Relaxed surfaces of MgIn8 (I4/mmm)

Miller indices refer to the conventional cell with roughly a = 9.7 Å, c = 4.6 Å. A slab's termination, or an adsorbate's site, needn't be the most stable one. Unless it was free, the lattice is the bulk crystal's, which may come from another functional.

A (301) slab (40 In and 5 Mg atoms), relaxed in LDA:
45
Lattice="9.6754 0 0 4.8377 8.4201 0 0 0 24.9379" pbc="T T F"
In 3.231 1.91 7.219
In 6.445 1.91 7.219
In 6.427 7.474 7.239
In 9.675 7.487 7.239
In 12.924 7.474 7.239
In 9.675 1.849 7.286
In 8.054 4.677 7.287
In 11.297 4.677 7.287
Mg 4.838 4.694 7.396
In 3.202 0.018 9.853
In 6.473 0.018 9.853
Mg 9.675 0.008 9.902
In 4.838 2.815 9.9
In 8.093 2.799 9.909
In 11.258 2.799 9.909
In 9.675 5.6 9.921
In 6.431 5.668 9.905
In 12.92 5.668 9.905
In 4.838 0.944 12.444
In 1.591 0.96 12.449
In 8.085 0.96 12.449
In 3.202 3.76 12.469
In 6.473 3.76 12.469
Mg 9.675 3.76 12.469
In 4.838 6.577 12.494
In 8.085 6.561 12.489
In 11.266 6.561 12.489
In 3.245 1.852 15.033
In 6.431 1.852 15.033
In 9.675 1.921 15.017
In 4.838 4.706 15.038
In 8.093 4.722 15.029
In 11.258 4.722 15.029
Mg 9.675 7.512 15.036
In 6.473 7.503 15.085
In 12.878 7.503 15.085
Mg 4.838 2.827 17.542
In 3.249 0.046 17.698
In 6.427 0.046 17.698
In 9.675 0.033 17.699
In 8.054 2.844 17.65
In 11.297 2.844 17.65
In 3.231 5.611 17.719
In 6.445 5.611 17.719
In 9.675 5.672 17.651

A (110) slab (16 In and 2 Mg atoms), relaxed in LDA:
18
Lattice="4.5944 0 0 2.2972 6.8416 0 0 0 25.7088" pbc="T T F"
In 2.297 0 7.141
In 4.594 2.29 7.108
In 2.297 4.551 7.108
Mg 0 0 9.404
In 2.297 2.255 9.391
In 4.594 4.586 9.391
In 2.297 0 11.669
In 4.594 2.281 11.659
In 2.297 4.56 11.659
In 0 0 14.04
In 2.297 2.281 14.05
In 4.594 4.56 14.05
Mg 2.297 0 16.305
In 4.594 2.255 16.317
In 2.297 4.586 16.317
In 0 0 18.568
In 2.297 2.29 18.601
In 4.594 4.551 18.601

A (001) slab (40 In and 5 Mg atoms), relaxed in LDA:
45
Lattice="9.6754 0 0 0 9.6754 0 0 0 23.5288" pbc="T T F"
In 3.222 3.222 7.127
In 6.453 3.222 7.127
In 3.222 6.453 7.127
In 6.453 6.453 7.127
In 3.213 0 7.155
In 6.463 0 7.155
In 0 3.213 7.155
In 0 6.463 7.155
Mg 0 0 7.348
In 4.838 1.618 9.448
In 1.618 4.838 9.448
Mg 4.838 4.838 9.442
In 8.058 4.838 9.448
In 4.838 8.058 9.448
In 1.604 1.604 9.495
In 8.071 1.604 9.495
In 1.604 8.071 9.495
In 8.071 8.071 9.495
Mg 0 0 11.764
In 3.216 0 11.764
In 6.46 0 11.764
In 0 3.216 11.764
In 3.251 3.251 11.764
In 6.424 3.251 11.764
In 3.251 6.424 11.764
In 6.424 6.424 11.764
In 0 6.46 11.764
In 1.604 1.604 14.034
In 8.071 1.604 14.034
In 1.604 8.071 14.034
In 8.071 8.071 14.034
In 4.838 1.618 14.08
In 1.618 4.838 14.08
Mg 4.838 4.838 14.087
In 8.058 4.838 14.08
In 4.838 8.058 14.08
Mg 0 0 16.181
In 3.213 0 16.374
In 6.463 0 16.374
In 0 3.213 16.374
In 3.222 3.222 16.402
In 6.453 3.222 16.402
In 0 6.463 16.374
In 3.222 6.453 16.402
In 6.453 6.453 16.402

A (411) slab (48 In and 6 Mg atoms), relaxed in LDA:
54
Lattice="9.7109 0 0 1.5595 10.5967 0 0 0 26.172" pbc="T T F"
In 4.824 2.805 7.427
In 8.098 2.766 7.441
In 1.559 2.779 7.454
In 3.164 0.143 7.994
In 6.487 0.177 8.084
Mg 9.683 0.135 8.169
In 3.16 8.06 8.617
In 6.428 8.078 8.625
In 9.676 8.058 8.655
In 8.07 5.368 9.013
In 1.608 5.338 9.101
In 4.833 5.376 9.092
In 3.256 2.682 10.117
Mg 6.451 2.658 10.102
In 9.64 2.601 10.15
In 6.392 10.527 10.734
In 3.171 10.469 10.791
In 9.615 10.491 10.816
In 1.591 7.658 11.446
In 4.783 7.678 11.416
In 8.051 7.698 11.404
In 6.43 5.095 11.921
In 9.688 5.088 11.947
Mg 3.206 5.051 12.001
In 1.604 2.334 12.725
In 4.872 2.372 12.729
In 8.022 2.326 12.77
In 1.515 10.025 13.447
In 4.808 10.034 13.402
In 7.958 9.987 13.443
In 3.142 7.271 14.225
Mg 9.624 7.308 14.171
In 6.4 7.264 14.251
In 1.529 4.701 14.726
In 4.779 4.661 14.768
In 8.047 4.681 14.756
In 6.438 1.832 15.438
In 3.215 1.868 15.356
In 9.659 1.89 15.381
In 3.19 9.759 16.022
Mg 6.379 9.701 16.07
In 9.574 9.677 16.055
In 1.511 7.021 17.071
In 7.997 6.983 17.08
In 4.76 6.992 17.159
In 3.154 4.301 17.517
In 6.402 4.281 17.547
In 9.67 4.3 17.555
Mg 1.587 1.628 18.003
In 4.783 1.585 18.088
In 8.106 1.62 18.178
In 1.56 9.58 18.718
In 4.732 9.593 18.731
In 8.006 9.554 18.745

A (101) slab (48 In and 6 Mg atoms), relaxed in LDA:
54
Lattice="9.6754 0 0 0 10.7109 0 0 0 26.7908" pbc="T T F"
In 3.19 10.394 7.397
In 6.486 10.394 7.397
Mg 0 10.468 7.608
In 1.622 2.228 8.595
In 4.838 2.161 8.598
In 8.053 2.228 8.595
In 0 7.597 8.625
In 3.207 7.584 8.641
In 6.469 7.584 8.641
In 0 4.73 9.694
In 3.237 4.753 9.72
In 6.438 4.753 9.72
In 4.838 9.992 10.084
In 1.609 10.085 10.167
In 8.066 10.085 10.167
Mg 0 1.895 11.32
In 3.202 1.894 11.333
In 6.474 1.894 11.333
In 1.63 7.199 11.42
Mg 4.838 7.18 11.407
In 8.046 7.199 11.42
In 1.573 4.38 12.602
In 4.838 4.413 12.614
In 8.102 4.38 12.602
In 0 9.715 12.797
In 3.265 9.715 12.778
In 6.411 9.715 12.778
In 1.573 1.552 14.012
In 4.838 1.553 13.994
In 8.102 1.552 14.012
In 0 6.855 14.177
In 3.264 6.888 14.189
In 6.411 6.888 14.189
Mg 0 4.087 15.383
In 3.208 4.068 15.371
In 6.467 4.068 15.371
In 1.636 9.374 15.458
Mg 4.838 9.373 15.471
In 8.039 9.374 15.458
In 3.228 1.183 16.624
In 6.447 1.183 16.624
In 0 1.276 16.707
In 1.601 6.515 17.071
In 4.838 6.538 17.097
In 8.075 6.515 17.071
In 1.631 3.684 18.15
In 8.045 3.684 18.15
In 4.838 3.671 18.166
In 3.216 9.04 18.196
In 6.46 9.04 18.196
In 0 9.106 18.192
Mg 4.838 0.8 19.183
In 1.648 0.874 19.393
In 8.027 0.874 19.393

A (211) slab (32 In and 4 Mg atoms), relaxed in LDA:
36
Lattice="7.2169 0 0 -2.1936 9.4599 0 0 0 25.9209" pbc="T T F"
In 2.948 2.37 7.341
In 1.489 8.669 7.445
In 2.181 5.539 7.46
In 0.111 3.409 8.346
In 0.906 0.221 8.42
Mg -0.546 6.551 8.472
In 5.249 1.229 9.221
In 4.52 4.417 9.151
In 3.833 7.574 9.2
In 2.271 2.194 10.466
In 1.524 5.349 10.531
In 0.803 8.521 10.544
Mg 0.068 0.035 11.431
In -0.639 3.15 11.426
In -1.404 6.383 11.407
In 3.726 4.172 12.331
In 4.451 1.062 12.378
In 2.973 7.355 12.37
In 1.304 1.946 13.543
In 0.588 5.113 13.551
In -0.165 8.296 13.59
Mg 5.686 2.973 14.49
In 4.965 6.085 14.514
In 4.2 9.318 14.495
In 2.758 3.947 15.377
In 2.036 7.119 15.389
In 3.484 0.814 15.455
In 0.505 1.779 16.7
In -0.272 4.894 16.721
In -0.959 8.051 16.77
Mg 4.106 5.916 17.449
In 4.849 2.787 17.5
In 3.45 9.059 17.575
In 2.072 3.799 18.475
In 1.38 6.929 18.461
In 2.807 0.638 18.58

A (411) slab (96 In and 12 Mg atoms), relaxed in LDA with the first 42 atoms held:
108
Lattice="9.7109 0 0 3.1191 21.1935 0 0 0 26.9061" pbc="T T F"
In 4.776 10.581 11.35
In 6.335 21.177 11.35
Mg 0 0 11.363
In 6.495 0.016 11.377
Mg 1.56 10.597 11.363
In 8.054 10.613 11.377
In 3.19 7.908 12.037
In 6.415 7.89 12.039
In 4.749 18.504 12.037
In 7.974 18.487 12.039
In 9.676 7.908 12.055
In 11.235 18.505 12.055
In 1.595 5.178 12.777
In 4.82 5.161 12.779
In 8.045 5.16 12.762
In 3.155 15.775 12.777
In 6.38 15.758 12.779
In 9.605 15.757 12.762
In 9.666 2.456 13.439
In 11.226 13.053 13.439
In 3.234 2.488 13.467
Mg 6.45 2.472 13.453
In 4.794 13.085 13.467
Mg 8.01 13.069 13.453
In 3.154 10.362 14.129
In 6.415 10.38 14.144
In 9.64 10.379 14.127
In 4.714 20.959 14.129
In 7.975 20.977 14.144
In 11.2 20.976 14.127
In 1.56 7.633 14.869
In 4.785 7.632 14.851
In 8.045 7.65 14.867
In 3.119 18.23 14.869
In 6.344 18.229 14.851
In 9.605 18.247 14.867
Mg 3.19 4.944 15.543
In 6.406 4.928 15.529
Mg 4.749 15.54 15.543
In 7.965 15.524 15.529
In 9.685 4.96 15.556
In 11.244 15.556 15.556
In 1.53 5.733 7.407
In 4.82 5.67 7.38
Mg 8.049 5.512 7.523
In 6.404 2.944 8.008
In 9.685 2.929 7.954
In 3.206 2.99 7.964
In 4.808 13.591 8.099
In 7.979 13.581 8.096
In 11.247 13.622 8.108
In 1.604 0.239 8.593
In 4.819 0.258 8.566
In 8.089 0.256 8.597
In 6.407 10.838 8.628
In 3.194 10.872 8.592
In 9.65 10.892 8.636
In 8.05 8.166 9.01
Mg 4.795 8.201 9.187
In 1.599 8.254 9.173
In 9.586 18.806 9.205
In 3.162 18.798 9.272
Mg 6.366 18.813 9.344
In 7.987 16.143 9.822
In 4.778 16.112 9.857
In 11.25 16.119 9.916
In 3.212 5.465 10.066
In 6.4 5.543 10.075
In 9.679 5.473 10.116
In 1.595 2.701 10.728
In 8.037 2.701 10.736
In 4.85 2.704 10.763
In 3.158 13.301 10.802
In 6.422 13.321 10.831
In 9.609 13.308 10.81
In 1.592 2.239 16.104
In 4.851 2.232 16.096
In 8.038 2.22 16.075
In 9.61 12.837 16.143
In 3.154 12.839 16.178
In 6.423 12.839 16.17
In 8.06 9.998 16.831
In 1.538 10.075 16.84
In 4.782 10.067 16.79
In 3.09 20.622 17.049
In 6.329 20.615 16.99
In 9.593 20.591 17.084
In 4.706 17.936 17.634
Mg 11.213 17.921 17.562
In 3.15 7.286 17.733
Mg 9.665 7.339 17.719
In 7.994 17.928 17.701
In 6.411 7.375 17.896
In 4.811 4.649 18.27
In 1.556 4.669 18.314
In 8.054 4.702 18.278
In 3.145 15.301 18.313
In 6.371 15.284 18.309
In 9.641 15.283 18.34
In 3.214 1.919 18.798
In 9.652 1.949 18.807
In 6.481 1.959 18.81
In 8.056 12.597 18.898
In 11.254 12.55 18.942
In 4.776 12.611 18.952
Mg 6.412 10.028 19.383
In 3.22 9.808 19.499
In 9.641 9.87 19.526

A (101) slab (24 In and 3 Mg atoms), relaxed in LDA:
27
Lattice="7.2169 0 0 0.7312 7.1798 0 0 0 25.4253" pbc="T T F"
In 3.142 0.697 7.408
In 1.012 3.055 7.408
In 6.082 5.494 7.387
In 5.288 2.588 8.439
In 3.11 4.998 8.439
Mg 0.237 0.214 8.592
In 2.362 2.133 10.079
In 7.388 4.546 10.065
In 5.271 6.89 10.065
In 6.589 1.592 11.327
In 4.459 4.028 11.283
In 2.252 6.394 11.327
In 3.615 1.047 12.713
In 1.408 3.491 12.713
Mg 6.486 5.859 12.713
In 0.564 0.51 14.143
In 5.651 2.946 14.098
In 3.503 5.323 14.098
In 2.662 2.404 15.346
In 7.701 4.828 15.361
In 5.583 7.172 15.361
Mg 4.786 4.324 16.834
In 6.952 1.95 16.986
In 2.644 6.719 16.986
In 4.011 1.482 18.017
In 1.881 3.84 18.017
In 6.889 6.223 18.039

A (100) slab (48 In and 6 Mg atoms), relaxed in LDA:
54
Lattice="9.6754 0 0 0 9.1888 0 0 0 28.8532" pbc="T T F"
In 3.203 9.151 7.327
In 6.472 9.151 7.327
Mg 0 9.144 7.617
In 4.838 6.879 8.731
In 1.613 2.237 8.829
In 4.838 2.218 8.779
In 8.062 2.237 8.829
In 1.624 6.851 8.798
In 8.051 6.851 8.798
In 0 4.556 10.195
In 3.261 4.552 10.175
In 6.415 4.552 10.175
In 3.278 9.141 10.483
In 6.398 9.141 10.483
In 0 9.15 10.626
Mg 4.838 6.83 11.923
Mg 4.838 2.292 11.978
In 1.642 6.832 12.002
In 8.033 6.832 12.002
In 1.628 2.316 12.051
In 8.047 2.316 12.051
In 3.246 4.585 13.486
In 6.429 4.585 13.486
In 0 4.604 13.645
In 3.226 9.181 13.589
In 6.45 9.181 13.589
In 0 0.007 13.754
In 4.838 6.885 15.099
In 4.838 2.288 15.208
In 1.612 6.9 15.264
In 8.063 6.9 15.264
In 1.592 2.306 15.367
In 8.084 2.306 15.367
In 3.21 4.576 16.802
In 6.466 4.576 16.802
Mg 0 0.061 16.93
In 3.196 0.06 16.851
In 6.48 0.06 16.851
Mg 0 4.6 16.875
In 4.838 6.93 18.227
In 1.56 6.94 18.37
In 8.115 6.94 18.37
In 1.577 2.34 18.678
In 4.838 2.335 18.658
In 8.098 2.34 18.678
In 3.225 4.655 20.024
In 6.451 4.655 20.024
In 0 0.013 20.122
In 3.213 0.041 20.055
In 6.462 0.041 20.055
In 0 4.674 20.074
Mg 4.838 6.936 21.236
In 1.634 6.929 21.526
In 8.041 6.929 21.526

A (211) slab (64 In and 8 Mg atoms), relaxed in LDA:
72
Lattice="9.7109 0 0 3.2605 14.0608 0 0 0 26.9806" pbc="T T F"
In 3.281 13.425 7.367
In 6.581 13.369 7.395
Mg 9.789 13.471 7.629
In 6.517 8.822 8.334
In 1.65 1.787 8.417
In 4.885 1.857 8.429
In 3.283 8.784 8.357
In 9.805 8.78 8.388
In 8.166 1.84 8.478
In 4.904 11.43 9.22
In 8.194 11.374 9.222
In 11.434 11.414 9.185
In 6.52 4.338 9.342
In 3.255 4.373 9.313
In 9.813 4.378 9.265
In 8.168 6.874 10.231
Mg 1.663 6.893 10.291
In 4.878 6.912 10.271
Mg 3.305 13.968 10.484
In 6.53 14.026 10.492
In 9.82 13.995 10.582
In 3.278 9.523 11.408
In 6.461 9.551 11.403
In 9.745 9.56 11.425
In 1.655 2.497 11.5
In 4.858 2.577 11.534
In 8.165 2.559 11.542
In 3.267 5.187 12.417
In 6.502 5.218 12.443
In 9.743 5.172 12.411
In 4.932 12.135 12.372
In 8.108 12.134 12.413
In 11.42 12.074 12.403
Mg 4.874 7.801 13.438
In 11.379 7.765 13.407
In 9.797 0.635 13.517
Mg 3.278 0.72 13.543
In 8.066 7.886 13.463
In 6.483 0.755 13.574
In 1.649 3.303 14.537
In 4.884 3.334 14.564
In 8.12 3.349 14.57
In 3.304 10.447 14.568
In 6.48 10.447 14.608
In 9.703 10.507 14.578
In 3.293 5.944 15.446
In 9.697 5.962 15.439
In 6.497 6.024 15.481
In 4.951 13.03 15.577
In 11.378 13.022 15.556
In 8.134 13.058 15.573
In 11.303 8.587 16.399
In 4.882 8.556 16.488
Mg 8.106 8.613 16.497
In 3.273 1.608 16.71
Mg 6.488 1.628 16.689
In 9.694 1.647 16.75
In 1.631 4.183 17.638
In 4.896 4.147 17.667
In 8.049 4.143 17.716
In 3.218 11.207 17.759
In 6.508 11.152 17.761
In 9.689 11.168 17.796
In 9.696 6.681 18.502
In 3.266 6.664 18.552
In 6.502 6.734 18.564
In 4.895 13.76 18.646
In 8.129 13.797 18.623
In 11.318 13.802 18.593
Mg 11.334 9.111 19.352
In 4.831 9.213 19.586
In 8.131 9.157 19.614

A (112) slab (40 In and 5 Mg atoms), relaxed in LDA:
45
Lattice="7.2169 0 0 0 13.6831 0 0 0 24.4919" pbc="T T F"
In 5.477 2.338 7.46
In 5.439 6.842 7.497
In 5.477 11.345 7.46
In 0.34 4.592 7.929
In 0.34 9.091 7.929
Mg 0.243 0 8.092
In 2.356 2.283 8.325
In 2.356 11.401 8.325
In 2.402 6.842 8.462
In 4.446 0 9.251
In 4.549 4.559 9.369
In 4.549 9.124 9.369
Mg 6.827 6.842 10.237
In 6.752 2.254 10.26
In 6.752 11.429 10.26
In 1.614 0 10.81
In 1.608 4.484 10.793
In 1.608 9.199 10.793
In 3.714 2.256 11.335
In 3.714 11.428 11.335
In 3.622 6.842 11.407
Mg 5.755 0 12.246
In 5.755 4.628 12.246
In 5.755 9.056 12.246
In 0.67 6.842 13.085
In 0.578 2.256 13.157
In 0.578 11.428 13.157
In 2.678 0 13.682
In 2.684 4.484 13.699
In 2.684 9.199 13.699
In 4.757 2.254 14.232
In 4.757 11.429 14.232
Mg 4.682 6.842 14.255
In 6.96 4.559 15.123
In 6.96 9.124 15.123
In 7.063 0 15.24
In 1.89 6.842 16.029
In 1.936 2.283 16.167
In 1.936 11.401 16.167
Mg 4.049 0 16.4
In 3.953 4.592 16.563
In 3.953 9.091 16.563
In 6.032 2.338 17.032
In 6.07 6.842 16.995
In 6.032 11.345 17.032
